Relaxed surfaces of GeCo5Rh6 (P-3m1)

Miller indices refer to the conventional cell with roughly a = 5.2 Å, c = 6.4 Å. A slab's termination, or an adsorbate's site, needn't be the most stable one. Unless it was free, the lattice is the bulk crystal's, which may come from another functional.

A (0001) slab (10 Co, 2 Ge and 12 Rh atoms, net moment 25.4 μB), relaxed in r2SCAN:
24
Lattice="5.2918 0 0 -2.6459 4.5828 0 0 0 24.8328" pbc="T T F"
Rh 0 1.531 7.221
Rh -1.32 3.817 7.221
Rh 1.32 3.817 7.221
Co 2.646 1.528 7.395
Ge 0 0 9.242
Co -1.261 2.327 9.251
Co 1.261 2.327 9.251
Co 0 4.512 9.251
Rh 1.34 0.773 11.301
Rh 3.952 0.773 11.301
Rh 2.646 3.036 11.301
Co 0 3.055 11.373
Rh 0 1.547 13.531
Co 2.646 1.528 13.459
Rh -1.306 3.809 13.531
Rh 1.306 3.809 13.531
Ge 0 0 15.591
Co 2.646 0.071 15.582
Co 1.385 2.256 15.582
Co 3.907 2.256 15.582
Co 0 3.055 17.438
Rh 1.326 0.766 17.612
Rh 3.965 0.766 17.612
Rh 2.646 3.051 17.612

A (20-21) slab (25 Co, 5 Ge and 30 Rh atoms, net moment 68.7 μB), relaxed in r2SCAN:
60
Lattice="5.2918 0 0 2.6459 13.47 0 0 0 23.0151" pbc="T T F"
Ge 5.292 5.968 7.138
Rh 5.292 1.472 7.16
Rh 1.308 3.773 7.204
Rh 3.984 3.773 7.204
Rh 3.946 8.17 7.222
Rh 6.637 8.17 7.222
Co 3.81 12.656 7.233
Co 6.774 12.656 7.233
Co 2.646 1.485 7.268
Rh 5.292 10.605 7.269
Co 2.646 10.386 7.358
Co 2.646 5.928 7.472
Rh 1.298 0.633 9.269
Rh 3.994 0.633 9.269
Rh 2.646 2.986 9.324
Co 5.292 2.966 9.305
Rh 5.292 7.299 9.337
Co 2.646 11.886 9.322
Co 1.3 5.134 9.373
Co 3.992 5.134 9.373
Co 2.646 7.424 9.372
Rh 3.958 9.671 9.403
Rh 6.625 9.671 9.403
Ge 5.292 11.9 9.393
Rh 1.306 2.199 11.514
Rh 3.986 2.199 11.514
Ge 2.646 4.396 11.508
Co 5.292 4.396 11.508
Rh 1.306 6.594 11.501
Rh 3.986 6.594 11.501
Co 3.969 11.131 11.508
Co 6.615 11.131 11.508
Rh 5.292 13.327 11.46
Co 2.646 13.371 11.453
Rh 2.646 8.936 11.555
Co 5.292 8.892 11.562
Co 2.646 1.369 13.643
Co 1.3 3.658 13.642
Co 3.992 3.658 13.642
Ge 2.646 10.362 13.622
Rh 3.979 12.592 13.612
Rh 6.604 12.592 13.612
Rh 5.292 1.493 13.678
Rh 2.646 5.807 13.691
Co 5.292 5.826 13.71
Rh 3.994 8.159 13.746
Rh 6.59 8.159 13.746
Co 5.292 10.376 13.693
Co 2.646 2.864 15.543
Co 2.646 7.308 15.748
Rh 2.646 11.657 15.746
Co 5.292 11.876 15.657
Rh 1.345 0.623 15.794
Rh 3.946 0.623 15.794
Rh 1.308 5.019 15.811
Rh 3.984 5.019 15.811
Co 4.128 9.606 15.782
Co 6.456 9.606 15.782
Ge 5.292 2.825 15.877
Rh 5.292 7.321 15.856

A (10-10) slab (30 Co, 6 Ge and 36 Rh atoms, net moment 83.3 μB), relaxed in r2SCAN:
72
Lattice="5.2918 0 0 0 12.6664 0 0 0 28.0885" pbc="T T F"
Ge 0 12.58 7.317
Co 2.646 0.119 7.666
Rh 1.317 4.255 8.021
Rh 3.975 4.255 8.021
Rh 1.327 10.578 7.97
Rh 3.965 10.578 7.97
Rh 0 2.013 8.525
Rh 0 8.417 8.66
Co 2.646 2.201 8.77
Co 2.646 8.424 8.803
Co 1.216 6.324 9.371
Co 4.076 6.324 9.371
Co 1.228 12.623 9.604
Co 4.064 12.623 9.604
Co 0 4.207 10.198
Co 0 10.556 10.198
Rh 2.646 10.58 10.207
Rh 2.646 4.42 10.255
Rh 1.292 2.102 10.916
Rh 4 2.102 10.916
Rh 1.299 8.35 10.949
Rh 3.993 8.35 10.949
Co 0 6.274 11.669
Co 0 0.056 11.844
Ge 2.646 6.36 11.82
Ge 2.646 12.657 11.774
Rh 1.302 10.608 12.522
Rh 3.99 10.608 12.522
Rh 1.304 4.256 12.576
Rh 3.988 4.256 12.576
Rh 2.646 2.006 13.23
Co 0 2.094 13.271
Co 0 8.411 13.282
Rh 2.646 8.417 13.289
Co 1.324 6.35 14.02
Co 3.968 6.35 14.02
Co 1.322 12.65 14.069
Co 3.97 12.65 14.069
Co 2.646 4.239 14.818
Rh 0 10.583 14.799
Co 2.646 10.589 14.807
Rh 0 4.327 14.859
Rh 1.342 2.078 15.513
Rh 3.95 2.078 15.513
Rh 1.344 8.392 15.567
Rh 3.948 8.392 15.567
Co 2.646 6.277 16.245
Ge 0 6.343 16.314
Ge 0 12.64 16.269
Co 2.646 0.059 16.419
Rh 1.347 10.649 17.14
Rh 3.945 10.649 17.14
Rh 1.354 4.231 17.173
Rh 3.938 4.231 17.173
Rh 0 1.913 17.833
Co 2.646 2.126 17.89
Rh 0 8.419 17.882
Co 2.646 8.443 17.89
Co 1.418 6.376 18.485
Co 3.874 6.376 18.485
Co 1.43 0.009 18.717
Co 3.862 0.009 18.717
Co 0 4.132 19.318
Co 0 10.575 19.285
Rh 2.646 10.582 19.428
Rh 2.646 4.321 19.564
Rh 1.329 2.078 20.067
Rh 3.962 2.078 20.067
Rh 1.319 8.421 20.118
Rh 3.973 8.421 20.118
Co 0 6.214 20.423
Ge 2.646 6.42 20.771

A (10-11) slab (15 Co, 3 Ge and 18 Rh atoms, net moment 40.3 μB), relaxed in r2SCAN with the first 15 atoms held:
36
Lattice="5.2918 0 0 2.6459 7.8174 0 0 0 24.8043" pbc="T T F"
Rh 3.987 4.564 10.209
Rh 6.597 4.564 10.209
Rh 2.646 6.816 10.883
Co 5.292 6.786 10.886
Co 1.323 1.101 11.487
Co 3.969 1.101 11.487
Rh 2.646 3.203 12.09
Co 5.292 3.234 12.087
Rh 3.987 5.455 12.764
Rh 6.597 5.455 12.764
Ge 2.646 7.575 13.343
Co 5.292 7.575 13.343
Rh 1.341 1.878 13.922
Rh 3.951 1.878 13.922
Rh 5.292 4.13 14.595
Rh 2.646 1.871 7.319
Co 5.292 1.743 7.4
Co 4.086 3.795 7.832
Co 6.497 3.795 7.832
Rh 5.292 5.909 8.374
Co 2.646 5.905 8.49
Rh 1.317 0.264 8.976
Rh 3.975 0.264 8.976
Ge 2.646 2.406 9.707
Co 5.292 2.433 9.651
Co 2.646 4.054 14.581
Co 3.98 6.261 15.167
Co 6.603 6.261 15.167
Co 2.646 0.54 15.792
Rh 5.292 0.545 15.833
Rh 1.361 2.785 16.447
Rh 3.931 2.785 16.447
Co 2.646 4.995 16.772
Ge 5.292 4.836 17.082
Rh 3.993 6.937 17.541
Rh 6.59 6.937 17.541
